Relaxed structures from a DFT study of these cases:
- an O vacancy with added N near the interface of amorphous Al2O3 on amorphous In3GaZn2O8
- an O vacancy near the interface of amorphous Al2O3 on amorphous In3GaZn2O8

They can include metastable forms and reference structures, such as a clean host or a free molecule. Learned potentials proposed many of the starting structures, and made any amorphous part.

A periodic cell (Al52Ga10In30NO157Zn20, net moment 1 μB), relaxed in r2SCAN:
270
Lattice="11 0 0 0 11 0 0 0 26.1985" pbc="T T T"
O 7.594 9.457 0.212
O 0.363 10.061 0.199
In 8.275 3.516 0.434
In 2.601 3.754 0.621
O 5.592 7.17 0.648
Zn 6.981 0.226 0.694
Zn 3.61 0.326 0.741
O 6.038 3.191 1.114
O 9.229 5.199 1.059
Ga 5.776 5.281 1.051
In 3.5 7.454 1.113
In 9.439 9.096 1.07
O 1.333 7.725 1.152
O 3.899 5.221 1.412
In 0.116 6.018 1.383
Zn 0.099 2.414 1.621
O 3.293 9.675 1.729
O 9.23 2.284 1.789
O 3.312 2.014 1.867
Zn 1.362 9.708 1.963
O 1.084 4.005 2.216
O 5.924 0.047 2.33
O 9.42 7.518 2.45
O 8.931 10.537 2.538
O 0.905 0.81 2.587
In 5.411 2.03 2.678
O 6.549 5.597 2.797
Zn 8.498 5.719 2.792
O 3.967 7.273 3.179
Zn 4.154 5.082 3.413
Ga 10.394 0.082 3.509
Ga 2.409 1.591 3.484
Zn 8.933 2.686 3.641
O 0.595 6.526 3.607
O 0.291 9.428 3.649
In 4.224 9.438 3.604
O 7.221 1.884 3.967
O 4.715 3.362 4.037
In 7.277 10.626 4.006
O 9.536 4.473 4.078
Ga 10.208 7.737 4.125
O 3.598 0.385 4.278
In 0.716 4.478 4.255
Zn 2.362 7.077 4.322
O 6.091 8.944 4.295
In 6.366 6.878 4.56
O 10.101 1.375 4.761
O 2.772 5.24 4.789
O 1.689 2.595 4.861
O 8.49 6.979 5.032
O 2.902 8.714 5.262
Zn 1.143 9.494 5.452
O 8.731 9.998 5.484
In 6.085 2.788 5.553
O 6.852 4.7 5.838
O 10.793 8.073 5.9
Zn 4.183 0.54 6.11
O 6.442 0.653 6.107
In 8.991 4.962 6.091
O 5.15 6.83 6.261
In 8.789 0.883 6.372
Zn 0.77 1.649 6.366
O 0.542 4.854 6.372
In 2.694 4.012 6.456
O 4.251 2.438 6.584
In 8.832 8.333 6.87
O 0.889 10.737 6.882
N 8.851 2.982 6.997
Zn 0.428 6.604 7.098
In 3.908 8.218 7.124
Zn 5.752 5.35 7.329
O 10.205 2.429 7.413
O 4.278 10.284 7.586
O 9.427 6.357 7.667
O 1.853 2.591 7.813
O 1.778 7.834 7.878
O 7.105 8.705 7.973
O 3.997 4.684 8.132
In 6.379 10.745 8.075
Ga 0.859 9.517 8.249
O 8.357 0.478 8.385
In 3.893 2.492 8.692
O 10.121 9.091 8.795
O 5.91 1.736 8.891
In 7.754 2.794 8.883
O 6.751 4.815 8.947
In 0.276 3.079 9.187
O 4.365 7.998 9.23
Zn 8.589 5.582 9.259
Zn 2.214 7.504 9.827
O 9.396 3.887 9.873
In 6.527 8.118 9.91
O 1.769 9.643 9.861
In 3.916 10.05 9.887
O 3.281 1.023 10.014
In 4.741 5.2 10.079
In 9.2 0.046 10.223
O 10.844 1.258 10.183
O 6.048 10.181 10.212
O 1.798 3.771 10.418
O 8.459 7.175 10.422
Ga 10.113 8.027 10.355
Zn 1.491 0.458 10.636
O 0.482 6.879 10.641
O 4.57 3.234 10.717
Zn 5.89 1.643 10.907
O 7.913 1.677 10.882
O 3.148 6.333 11.076
O 5.974 6.461 11.189
O 9.829 9.492 11.541
Ga 2.958 2.793 11.598
In 9.143 2.974 11.943
In 1.372 5.324 11.893
O 3.72 9.512 12.015
Zn 7.825 6.402 12.175
O 2.049 1.328 12.294
In 4.468 7.455 12.327
O 10.815 3.964 12.504
O 5.292 1.216 12.686
O 7.939 4.565 12.701
O 6.236 8.554 12.697
Zn 5.519 10.333 12.76
O 2.882 4.121 12.871
O 9.99 1.363 13.282
Ga 9.908 8.946 13.318
O 8.689 7.549 13.533
Ga 0.809 1.441 13.603
In 2.439 9.455 13.642
O 0.61 8.368 13.748
O 3.37 7.518 14.022
O 0.872 5.659 14.061
Ga 5.884 1.999 14.211
Al 10.948 4.204 14.23
O 5.644 3.85 14.283
Al 7.452 4.194 14.344
Zn 3.819 4.458 14.409
O 7.699 2.398 14.457
In 7.127 8.532 14.592
O 1.308 10.949 14.563
O 6.348 10.484 14.669
O 0.932 2.854 14.766
O 9.393 9.912 14.837
Al 0.739 7.095 14.978
In 9.149 1.064 15.221
O 9.475 4.437 15.215
O 7.271 5.671 15.407
O 3.068 9.396 15.714
O 5.247 1.569 15.949
O 4.036 5.777 15.912
O 10.202 7.256 15.893
Al 3.63 7.645 15.858
O 5.614 7.686 15.939
Al 8.951 5.991 16.014
O 1.915 6.905 16.244
Al 6.146 0.065 16.302
O 3.01 3.532 16.286
Al 9.757 8.963 16.332
Al 1.821 10.53 16.255
Al 5.744 5.865 16.42
Al 1.236 2.637 16.534
O 8.072 8.447 16.634
O 10.395 2.047 16.712
Al 2.367 5.204 16.694
O 7.834 0.388 16.795
O 2.083 1.138 16.869
O 0.287 9.732 16.929
Al 4.536 2.873 16.962
O 0.653 4.337 17.016
O 5.713 4.194 17.248
Al 9.768 3.625 17.302
O 5.492 9.851 17.396
Al 6.523 8.282 17.496
O 8.88 5.212 17.61
O 8.03 2.91 17.774
O 3.852 7.763 17.863
O 6.59 6.43 17.981
Al 7.249 4.468 18.125
O 2.589 10.266 18.225
Al 7.912 1.26 18.329
Al 4.081 9.415 18.348
O 2.543 5.317 18.447
O 4.196 2.046 18.46
Al 2.539 1.142 18.707
Al 0.83 9.642 18.665
O 1.427 2.595 18.759
Al 2.691 6.98 18.94
O 10.197 3.524 19.132
Al 1.086 4.396 19.06
O 6.463 0.644 19.153
O 1.315 8.027 19.16
O 6.813 8.579 19.248
O 10.136 9.125 19.256
O 9.312 0.919 19.359
O 0.036 5.792 19.433
O 0.777 0.237 19.533
Al 10.87 1.884 19.494
Al 7.196 6.849 19.698
O 7.476 4.765 19.875
Al 9.421 5.069 19.899
Al 10.646 7.471 19.901
Al 5.066 1.586 19.969
O 8.908 6.844 20.028
O 4.519 9.397 20.138
Al 6.366 10.039 20.28
Al 9.462 10.388 20.25
O 3.325 0.923 20.409
O 3.412 6.82 20.541
O 1.827 4.335 20.878
O 5.915 6.433 20.874
O 5.906 2.869 20.965
O 7.957 10.249 21.064
O 0.429 1.934 21.239
Al 6.128 4.673 21.308
Al 4.808 7.806 21.293
Al 0.945 0.221 21.435
O 5.553 0.405 21.373
O 2.065 9.845 21.53
Al 3.777 10.52 21.47
O 9.825 4.667 21.591
Al 2.926 5.524 21.622
O 0.128 7.467 21.616
O 10.403 10.432 21.72
O 6.147 8.824 21.972
Al 1.36 3.118 22.063
O 4.349 4.612 22.191
Al 6.513 1.705 22.295
Al 1.686 8.177 22.378
Al 0.088 5.778 22.49
O 3.605 8.283 22.589
O 8.175 2.316 22.675
Al 7.542 9.6 22.651
O 7.171 4.878 22.817
O 1.861 6.319 22.785
O 2.754 2.443 22.991
Al 8.82 4.139 22.957
O 0.61 4.055 23.306
O 3.965 10.93 23.279
O 1.005 0.445 23.407
Al 10.44 10.015 23.414
O 7.004 0.101 23.55
Al 4.138 3.429 23.493
O 8.967 8.918 23.463
O 5.59 2.423 23.668
O 9.784 5.896 23.735
Al 2.638 0.883 23.856
O 0.735 8.826 23.856
O 4.979 6.433 24.109
Al 8.58 1.557 24.248
Al 6.534 5.767 24.228
Al 4.119 7.905 24.214
Al 5.394 10.799 24.328
Al 9.226 7.39 24.402
O 9.83 0.332 24.558
O 9.336 3.375 24.595
O 7.532 7.123 24.825
O 5.359 9.101 24.826
Al 0.074 3.836 24.945
O 4.016 3.408 25.278
Al 0.528 0.6 25.351
O 2.801 8.039 25.355
O 2.344 0.621 25.531
O 7.487 1.792 25.641
Al 5.701 2.609 25.556
O 6.604 4.614 25.567
Al 1.012 8.405 25.617
O 5.189 0.78 25.8
O 10.256 7.748 25.79
Al 6.535 8.21 25.821
O 0.436 2.32 25.852
O 1.02 4.951 25.929

A periodic cell (Al52Ga10In30NO157Zn20, charge -1), relaxed in r2SCAN:
270
Lattice="11 0 0 0 11 0 0 0 26.1985" pbc="T T T"
O 7.533 9.485 0.225
O 0.326 10.075 0.179
In 8.206 3.535 0.398
O 5.502 7.165 0.586
In 2.532 3.716 0.664
Zn 3.612 0.337 0.774
Zn 6.981 0.27 0.81
O 9.22 5.183 0.977
Ga 5.699 5.274 1.029
O 5.952 3.189 1.139
In 3.428 7.449 1.086
O 1.287 7.736 1.132
In 9.392 9.113 1.065
O 3.829 5.205 1.414
In 0.084 6.016 1.416
O 9.122 2.242 1.701
Zn 0.001 2.339 1.662
O 3.248 9.669 1.715
O 3.273 2.022 1.924
Zn 1.31 9.755 1.949
O 1.001 3.919 2.264
O 9.462 7.47 2.349
O 5.842 0.146 2.376
O 8.839 10.534 2.534
O 0.833 0.734 2.6
O 6.526 5.638 2.699
Zn 8.459 5.717 2.704
In 5.315 2.134 2.808
O 3.895 7.25 3.136
Zn 4.112 5.196 3.43
Ga 2.313 1.498 3.479
Zn 8.826 2.74 3.529
Ga 10.242 0.019 3.637
O 0.565 6.47 3.589
O 0.219 9.394 3.609
In 4.24 9.427 3.555
O 7.126 1.961 3.967
O 9.419 4.518 4.012
Ga 10.2 7.705 4.073
O 6.149 8.918 4.077
In 7.229 10.705 4.104
O 4.714 3.543 4.225
O 3.573 0.358 4.253
In 0.624 4.388 4.313
Zn 2.299 7.083 4.303
In 6.422 6.913 4.512
O 10.092 1.582 4.561
O 2.622 5.242 4.809
O 1.776 2.535 4.906
O 8.542 7.204 4.932
O 2.886 8.724 5.174
Zn 1.135 9.492 5.363
O 8.982 10.248 5.401
O 6.837 5.106 5.621
In 6.312 2.943 5.668
O 10.856 8.066 5.876
O 6.35 0.345 5.981
Zn 4.345 0.441 6.032
In 8.946 4.895 6.112
O 4.96 6.929 6.056
In 3.142 3.843 6.183
O 0.134 4.79 6.313
In 9.114 1.132 6.398
Zn 1.17 1.56 6.55
O 4.512 2.301 6.595
In 8.906 8.403 6.74
N 8.093 2.996 6.793
O 1.208 10.624 6.868
Zn 0.373 6.527 7.055
In 3.809 8.239 7.079
Zn 5.78 5.612 7.186
O 10.612 1.874 7.598
O 9.387 6.415 7.627
O 4.281 10.249 7.618
O 2.135 2.798 7.76
O 7.158 8.654 7.767
O 1.746 7.734 7.867
O 4.223 4.644 8.014
In 6.448 10.651 7.999
Ga 0.934 9.452 8.228
O 8.412 0.383 8.355
In 4.053 2.5 8.679
In 7.963 2.507 8.821
O 10.195 9.137 8.845
O 6.644 5.726 8.893
O 6.003 1.647 8.966
In 0.393 3.005 9.107
Zn 8.623 5.567 9.206
O 4.316 7.87 9.156
In 6.562 7.837 9.638
O 9.396 3.844 9.743
Zn 2.262 7.488 9.821
O 1.854 9.642 9.832
In 4.004 10.03 9.852
O 3.343 1.048 10.023
In 4.744 5.316 10.004
O 6.11 9.915 10.081
In 9.355 10.972 10.153
O 10.885 1.32 10.411
O 1.815 3.751 10.409
O 8.527 7.138 10.447
Ga 10.152 7.995 10.367
O 0.537 6.87 10.644
Zn 1.562 0.439 10.651
O 4.646 3.318 10.669
O 8.012 1.599 10.879
Zn 5.985 1.756 10.938
O 3.175 6.333 11.101
O 5.977 6.449 11.323
Ga 3.026 2.772 11.541
O 9.895 9.464 11.556
In 9.247 2.922 11.888
In 1.421 5.305 11.887
O 3.739 9.516 11.996
Zn 7.825 6.385 12.184
O 2.134 1.312 12.316
In 4.511 7.474 12.359
O 10.836 4.001 12.498
O 5.352 1.219 12.656
O 7.989 4.507 12.677
Zn 5.548 10.346 12.714
O 2.908 4.074 12.847
O 6.226 8.601 12.812
O 10.04 1.389 13.329
Ga 9.922 8.911 13.322
Ga 0.866 1.444 13.599
O 8.693 7.529 13.556
In 2.463 9.46 13.638
O 0.629 8.366 13.768
O 3.364 7.532 14.026
O 0.926 5.646 14.079
Ga 5.926 1.905 14.249
Al 10.982 4.2 14.228
O 5.637 3.773 14.263
Al 7.415 4.152 14.294
Zn 3.828 4.408 14.398
O 7.718 2.383 14.502
In 7.167 8.609 14.624
O 1.334 10.946 14.57
O 6.389 10.595 14.694
O 0.972 2.856 14.769
O 9.393 9.895 14.836
Al 0.765 7.086 14.986
In 9.18 1.061 15.241
O 9.548 4.42 15.261
O 7.282 5.62 15.385
O 3.092 9.401 15.728
O 4.052 5.771 15.887
O 10.215 7.249 15.893
Al 3.647 7.646 15.854
O 5.634 7.686 15.94
O 5.256 1.569 15.999
Al 8.962 5.974 15.987
O 3.026 3.533 16.293
O 1.934 6.91 16.262
Al 9.774 8.954 16.335
Al 1.839 10.53 16.262
Al 6.176 0.085 16.357
Al 5.761 5.862 16.402
Al 1.253 2.639 16.54
O 8.082 8.46 16.649
O 10.421 2.05 16.727
Al 2.389 5.205 16.695
O 7.873 0.382 16.832
O 2.094 1.139 16.881
O 0.296 9.734 16.933
Al 4.544 2.881 16.982
O 0.681 4.34 17.031
Al 9.783 3.644 17.271
O 5.717 4.202 17.252
O 5.503 9.845 17.404
Al 6.527 8.272 17.501
O 8.884 5.224 17.603
O 8.04 2.918 17.77
O 3.864 7.759 17.87
O 6.6 6.428 17.973
Al 7.26 4.476 18.117
O 2.591 10.267 18.233
Al 7.921 1.279 18.349
Al 4.083 9.414 18.345
O 4.189 2.062 18.48
O 2.557 5.317 18.453
Al 2.537 1.146 18.722
Al 0.832 9.652 18.674
O 1.435 2.601 18.774
Al 2.691 6.983 18.941
O 6.457 0.655 19.148
O 10.201 3.536 19.121
Al 1.086 4.402 19.053
O 1.315 8.032 19.16
O 6.808 8.572 19.254
O 10.136 9.135 19.263
O 9.312 0.935 19.383
O 0.037 5.801 19.426
O 0.776 0.249 19.538
Al 10.871 1.898 19.494
Al 7.192 6.84 19.699
O 7.473 4.769 19.872
Al 9.423 5.071 19.893
Al 10.642 7.476 19.898
Al 5.057 1.586 19.979
O 8.905 6.845 20.026
O 4.51 9.399 20.136
Al 6.354 10.035 20.279
Al 9.454 10.396 20.258
O 3.32 0.92 20.418
O 3.401 6.822 20.548
O 1.8 4.349 20.892
O 5.902 6.43 20.868
O 5.893 2.871 20.97
O 7.944 10.252 21.061
O 0.413 1.947 21.246
Al 6.11 4.672 21.311
Al 4.797 7.804 21.296
O 5.545 0.403 21.373
Al 0.931 0.237 21.451
O 2.041 9.855 21.528
Al 3.76 10.512 21.481
O 9.818 4.665 21.589
Al 2.909 5.53 21.631
O 0.115 7.471 21.614
O 10.388 10.446 21.729
O 6.136 8.823 21.965
Al 1.33 3.135 22.082
O 4.327 4.605 22.191
Al 6.483 1.711 22.309
Al 1.664 8.191 22.379
Al 0.07 5.787 22.499
O 3.588 8.315 22.576
Al 7.516 9.614 22.649
O 8.144 2.323 22.678
O 7.152 4.885 22.818
O 1.847 6.334 22.793
O 2.725 2.453 22.997
Al 8.802 4.145 22.956
O 0.588 4.072 23.335
O 3.947 10.945 23.285
O 0.993 0.46 23.419
Al 10.408 10.024 23.422
O 6.978 0.111 23.55
Al 4.104 3.438 23.51
O 8.935 8.927 23.456
O 5.549 2.424 23.677
O 9.747 5.91 23.723
O 0.709 8.841 23.844
Al 2.625 0.9 23.878
O 4.947 6.444 24.045
Al 6.496 5.776 24.224
Al 4.091 7.915 24.204
Al 8.538 1.563 24.256
Al 5.373 10.809 24.344
Al 9.182 7.399 24.398
O 9.802 0.349 24.551
O 9.309 3.379 24.589
O 7.491 7.132 24.832
O 5.33 9.106 24.809
Al 0.039 3.846 24.977
O 3.957 3.397 25.293
O 2.758 8.043 25.326
Al 0.507 0.615 25.352
O 2.325 0.641 25.555
O 7.426 1.801 25.632
Al 5.638 2.588 25.584
O 6.534 4.615 25.559
Al 0.967 8.417 25.608
O 5.149 0.778 25.809
O 10.212 7.786 25.761
Al 6.492 8.228 25.829
O 0.409 2.327 25.876
O 0.995 4.952 25.967

A periodic cell (Al52Ga10In30NO157Zn20, charge +3), relaxed in r2SCAN:
270
Lattice="11 0 0 0 11 0 0 0 26.1985" pbc="T T T"
O 0.396 10.217 0.192
In 8.392 3.575 0.312
O 7.559 9.485 0.308
In 2.617 3.811 0.524
Zn 3.589 0.522 0.725
O 5.655 7.167 0.665
Zn 6.864 0.233 0.787
Ga 5.788 5.274 1.041
O 9.332 5.298 1.017
In 3.579 7.573 1.071
O 6.032 3.24 1.154
In 0.232 6.123 1.19
O 1.42 7.882 1.156
In 9.412 9.225 1.161
Zn 0.059 2.571 1.519
O 3.904 5.271 1.466
O 3.342 9.833 1.661
O 9.202 2.417 1.843
O 3.386 2.16 1.948
Zn 1.422 9.908 1.893
O 1.098 4.13 2.097
O 5.914 0.182 2.502
O 0.894 0.986 2.526
Zn 8.535 5.804 2.699
O 9.233 7.699 2.686
O 8.955 10.645 2.683
In 5.474 2.197 2.8
O 6.598 5.596 2.775
O 4.129 7.501 3.134
Zn 4.03 4.954 3.374
O 0.752 6.675 3.402
Ga 10.455 0.288 3.5
Ga 2.387 1.678 3.467
In 4.357 9.713 3.481
Zn 8.886 2.776 3.682
O 0.412 9.629 3.659
Ga 10.512 7.951 3.937
O 9.488 4.597 4.04
O 7.224 1.978 4.145
In 0.733 4.664 4.072
In 6.111 7.067 4.214
Zn 2.522 7.207 4.221
O 3.419 0.408 4.332
O 4.795 3.473 4.293
O 6.138 9.101 4.304
In 7.363 10.771 4.261
O 1.717 2.825 4.731
O 2.723 5.356 4.762
O 10.121 1.468 4.87
O 2.907 8.778 5.274
Zn 1.194 9.545 5.51
O 7.846 6.763 5.566
O 8.763 10.004 5.717
In 6.033 2.562 5.801
O 10.748 7.936 5.763
O 4.973 6.732 5.997
O 6.184 0.432 6.067
In 9.104 5.057 6.063
Zn 4.06 0.318 6.16
Zn 0.373 2.614 6.194
O 0.273 4.791 6.153
In 2.952 3.953 6.288
O 7.276 4.08 6.537
O 4.149 2.226 6.625
In 9.699 0.477 6.817
In 8.886 8.235 6.886
O 0.639 10.601 6.992
Zn 0.482 6.501 7.058
Zn 6.486 6.547 7.104
In 3.807 8.052 7.095
O 9.786 2.503 7.452
O 1.691 2.761 7.646
O 4.237 10.072 7.633
O 9.597 6.293 7.736
N 6.789 3.972 7.941
O 1.722 7.733 7.87
O 7.032 8.38 7.931
In 6.393 10.575 8.012
O 3.816 4.58 8.102
Ga 0.8 9.387 8.348
O 8.388 0.267 8.472
O 6.935 5.261 8.511
In 3.909 2.462 8.691
O 10.058 8.94 8.809
O 5.938 1.529 8.891
In 7.992 2.418 8.872
In 0.269 2.959 9.185
O 4.348 7.717 9.155
Zn 8.838 5.471 9.348
O 3.282 0.904 9.887
O 10.898 0.985 9.87
O 9.392 3.743 9.93
In 4.435 5.309 9.899
Zn 2.069 7.449 9.891
O 1.775 9.503 9.901
In 3.93 9.918 9.857
In 6.484 7.95 9.975
O 6.06 9.98 10.118
O 1.744 3.709 10.436
O 8.4 7.048 10.446
Ga 10.029 7.924 10.398
In 9.205 10.972 10.431
Zn 1.544 0.408 10.607
O 4.543 3.263 10.628
O 0.352 6.724 10.61
Zn 5.845 1.626 10.855
O 7.931 1.572 10.932
O 3.003 6.33 11.13
O 5.853 6.263 11.103
Ga 2.969 2.815 11.598
O 9.813 9.374 11.582
In 1.29 5.246 11.941
O 3.773 9.413 11.987
In 9.034 2.911 12.101
O 2.053 1.321 12.229
Zn 7.763 6.376 12.233
In 4.465 7.306 12.357
O 10.758 3.88 12.545
O 5.342 1.13 12.624
O 6.277 8.38 12.63
O 7.861 4.546 12.697
Zn 5.536 10.216 12.752
O 2.894 4.111 12.876
O 10.01 1.217 13.199
Ga 9.93 8.88 13.384
Ga 0.826 1.386 13.574
O 8.705 7.49 13.559
In 2.474 9.381 13.632
O 0.636 8.294 13.728
O 3.385 7.46 14.034
Ga 5.902 1.958 14.149
O 0.849 5.597 14.078
O 7.749 2.345 14.319
O 5.658 3.791 14.304
Al 10.917 4.151 14.274
Al 7.466 4.174 14.374
Zn 3.829 4.402 14.436
O 1.343 10.893 14.513
In 7.113 8.422 14.602
O 6.332 10.371 14.62
O 0.891 2.776 14.761
O 9.415 9.875 14.862
Al 0.738 7.044 14.991
In 9.169 1.016 15.212
O 9.393 4.411 15.154
O 7.245 5.67 15.402
O 3.079 9.354 15.697
O 5.261 1.519 15.883
O 4.037 5.735 15.924
O 10.201 7.218 15.895
Al 3.636 7.607 15.882
Al 8.934 5.964 16.014
O 5.606 7.651 15.951
Al 6.136 0.004 16.247
O 1.919 6.868 16.244
Al 1.827 10.485 16.232
O 3.004 3.488 16.266
Al 5.737 5.829 16.447
Al 9.759 8.919 16.363
Al 1.219 2.595 16.542
O 8.069 8.402 16.635
O 10.367 2.019 16.716
Al 2.36 5.162 16.688
O 7.809 0.369 16.759
O 2.063 1.091 16.848
Al 4.547 2.821 16.924
O 0.299 9.692 16.92
O 0.624 4.304 16.983
O 5.721 4.147 17.248
Al 9.755 3.582 17.366
O 5.5 9.827 17.387
Al 6.522 8.257 17.506
O 8.872 5.168 17.596
O 8.027 2.869 17.803
O 3.86 7.745 17.858
O 6.588 6.399 17.997
Al 7.25 4.431 18.146
O 2.596 10.231 18.216
Al 7.904 1.208 18.32
O 4.197 1.977 18.414
O 2.531 5.291 18.433
Al 4.096 9.397 18.354
Al 2.532 1.098 18.684
O 1.415 2.566 18.72
Al 0.839 9.61 18.657
Al 2.698 6.955 18.925
Al 1.105 4.367 19.087
O 6.471 0.604 19.186
O 10.192 3.502 19.186
O 1.318 7.993 19.162
O 6.827 8.566 19.253
O 10.145 9.102 19.258
O 9.315 0.879 19.35
O 0.793 0.214 19.523
Al 10.871 1.851 19.491
O 0.051 5.748 19.512
Al 7.214 6.838 19.696
Al 5.047 1.546 19.937
O 7.49 4.734 19.896
Al 10.661 7.452 19.918
Al 9.423 5.056 19.972
O 8.921 6.828 20.029
O 4.539 9.388 20.146
Al 6.385 10.015 20.303
Al 9.469 10.358 20.261
O 3.334 0.889 20.402
O 3.453 6.804 20.508
O 1.903 4.291 20.837
O 5.867 2.865 20.925
O 5.94 6.43 20.877
O 7.974 10.222 21.101
O 0.455 1.922 21.231
Al 6.109 4.678 21.289
Al 4.826 7.797 21.269
Al 0.96 0.211 21.406
O 5.551 0.385 21.416
Al 3.785 10.491 21.498
Al 2.959 5.512 21.586
O 0.13 7.479 21.639
O 2.07 9.846 21.562
O 9.745 4.732 21.712
O 10.422 10.434 21.727
Al 1.417 3.101 22.034
O 6.167 8.797 21.987
Al 6.439 1.738 22.229
O 4.38 4.624 22.198
Al 1.702 8.173 22.384
Al 0.146 5.802 22.516
O 3.642 8.302 22.57
O 8.133 2.176 22.679
O 1.927 6.339 22.739
Al 7.582 9.519 22.666
O 7.149 4.808 22.809
Al 8.706 3.906 22.873
O 2.802 2.434 22.97
O 0.684 4.083 23.229
O 3.952 10.916 23.341
Al 10.488 10.04 23.425
O 0.997 0.455 23.457
Al 4.165 3.433 23.486
O 9.025 8.903 23.503
O 7.05 0.001 23.651
O 5.604 2.391 23.674
Al 2.635 0.914 23.872
O 0.753 8.832 23.884
O 10.229 6.018 24.024
O 5.057 6.46 24.147
Al 8.346 1.237 24.217
Al 6.601 5.756 24.222
Al 4.167 7.917 24.187
Al 5.391 10.785 24.364
O 9.275 3.618 24.537
Al 9.36 7.426 24.497
O 9.8 0.326 24.563
Al 10.99 4.173 24.814
O 7.639 7.095 24.843
O 5.406 9.09 24.845
Al 0.468 0.793 25.311
O 4.082 3.462 25.274
O 2.856 8.121 25.339
O 2.305 0.914 25.569
Al 5.747 2.647 25.576
O 6.635 4.605 25.578
Al 1.068 8.55 25.636
O 7.496 1.805 25.673
O 5.21 0.799 25.831
O 0.288 2.528 25.777
O 1.166 5.075 25.824
Al 6.597 8.191 25.809
O 10.279 7.88 25.96
